Relaxed surfaces of CaNi2In2 (C2/m)

Miller indices refer to the conventional cell with roughly a = 10.3 Å, b = 4.0 Å, c = 4.9 Å, beta = 105.0°. A slab's termination, or an adsorbate's site, needn't be the most stable one. Unless it was free, the lattice is the bulk crystal's, which may come from another functional.

A (100) slab (3 Ca, 6 In and 6 Ni atoms), relaxed in r2SCAN with the first 5 atoms held:
15
Lattice="4.0348 0 0 0 4.997 0 0 0 28.4264" pbc="T T F"
Ca 2.017 3.779 12.482
In 0 1.307 13.993
Ni 0 3.795 14.817
Ni 2.017 2.546 15.12
In 2.017 0.037 15.944
Ca 0 0.164 7.823
In 2.017 2.57 8.942
Ni 2.017 0.05 9.805
Ni 0 3.769 10.178
In 0 1.276 11.006
Ca 0 2.516 17.488
In 2.017 0.054 18.964
Ni 2.017 2.527 19.825
Ni 0 1.274 20.106
In 0 3.771 20.906

A (100) slab (6 Ca, 12 In and 12 Ni atoms), relaxed in r2SCAN:
30
Lattice="4.997 0 0 0 8.0696 0 0 0 29.9367" pbc="T T F"
Ca 0.188 0 7.829
In 2.575 2.028 8.973
In 2.571 6.04 8.974
Ni 0.062 2.019 9.801
Ni 0.059 6.049 9.802
Ni 3.82 4.035 10.113
Ni 3.795 8.069 10.198
In 1.315 4.035 10.942
In 1.275 -0.001 11.033
Ca 3.804 2.036 12.462
Ca 3.806 6.032 12.468
In 1.298 0.005 13.99
In 1.296 4.03 13.97
Ni 3.787 0.003 14.826
Ni 3.786 4.031 14.818
Ni 2.554 2.021 15.119
Ni 2.554 6.049 15.11
In 0.046 6.047 15.946
In 0.048 2.022 15.967
Ca 2.535 0.02 17.469
Ca 2.537 4.016 17.475
In 0.069 6.053 18.904
In 0.029 2.018 18.995
Ni 2.546 6.053 19.739
Ni 2.521 2.017 19.824
Ni 1.284 0.003 20.135
Ni 1.282 4.033 20.135
In 3.77 0.012 20.963
In 3.766 4.024 20.964
Ca 1.156 6.052 22.107

A (310) slab (6 Ca, 12 In and 12 Ni atoms), relaxed in r2SCAN:
30
Lattice="4.997 0 0 -1.2178 7.8328 0 0 0 28.8734" pbc="T T F"
Ni 3.741 1.602 7.818
In 1.306 7.125 7.878
In 1.257 2.116 8
Ca 3.81 4.561 8.112
Ni -1.171 7.604 8.508
Ni 2.568 6.338 10.061
In 1.293 4.068 10.457
Ca 3.813 1.546 10.592
In 0.056 6.905 10.724
Ni 3.791 4.597 11.101
Ni 2.549 3.253 12.619
In 1.298 0.975 13.041
Ca 2.568 6.302 13.15
In 0.047 3.798 13.275
Ni 3.787 1.524 13.681
Ni 2.554 0.151 15.193
In 0.079 5.71 15.598
Ca 2.555 3.206 15.724
In 0.046 0.7 15.832
Ni 2.574 6.255 16.255
Ni 1.332 4.911 17.772
In 0.07 2.603 18.15
Ca 2.527 0.129 18.282
In 3.83 5.44 18.416
Ni 2.555 3.17 18.813
Ni 1.297 1.904 20.366
Ca 1.313 4.947 20.761
In -1.131 7.392 20.873
In 3.817 2.383 20.995
Ni 2.6 0.073 21.056

A (40-1) slab (6 Ca, 12 In and 12 Ni atoms), relaxed in r2SCAN:
30
Lattice="4.0348 0 0 2.0174 10.0869 0 0 0 28.2152" pbc="T T F"
Ni 2.017 5.478 7.678
In 4.035 7.083 7.84
In 2.017 2.863 7.905
Ca 2.017 10.021 8.068
Ni 4.035 4.5 8.355
Ni 2.017 1.14 9.894
In 4.035 2.805 10.354
Ca 2.017 5.698 10.406
In 4.035 8.654 10.468
Ni 4.035 0.235 10.854
Ni 4.035 6.902 12.43
In 2.017 8.545 12.817
Ca 2.017 1.402 12.863
In 4.035 4.322 12.942
Ni 2.017 5.971 13.31
Ni 4.035 2.551 14.905
In 2.017 4.2 15.273
Ca 4.035 7.12 15.352
In 2.017 10.064 15.398
Ni 2.017 1.62 15.785
Ni 2.017 8.288 17.361
In 4.035 9.955 17.747
Ca 4.035 2.825 17.81
In 2.017 5.717 17.861
Ni 4.035 7.382 18.321
Ni 2.017 4.023 19.86
Ca 2.017 8.588 20.147
In 4.035 5.659 20.31
In 2.017 1.44 20.375
Ni 4.035 3.045 20.537

A (001) slab (3 Ca, 6 In and 6 Ni atoms), relaxed in r2SCAN:
15
Lattice="4.0348 0 0 2.0174 5.1192 0 0 0 28.812" pbc="T T F"
In 4.035 3.913 7.553
Ni 2.017 3.489 8.992
Ca 4.035 1.124 9.615
Ni 4.035 4.026 10.155
In 2.017 3.218 11.585
In 2.017 0.322 12.393
Ni 2.017 4.636 13.81
Ca 4.035 2.377 14.406
Ni 2.017 0.119 15.002
In 2.017 4.432 16.419
In 2.017 1.536 17.227
Ni 4.035 0.729 18.657
Ca 4.035 3.631 19.197
Ni 2.017 1.266 19.82
In 4.035 0.842 21.259
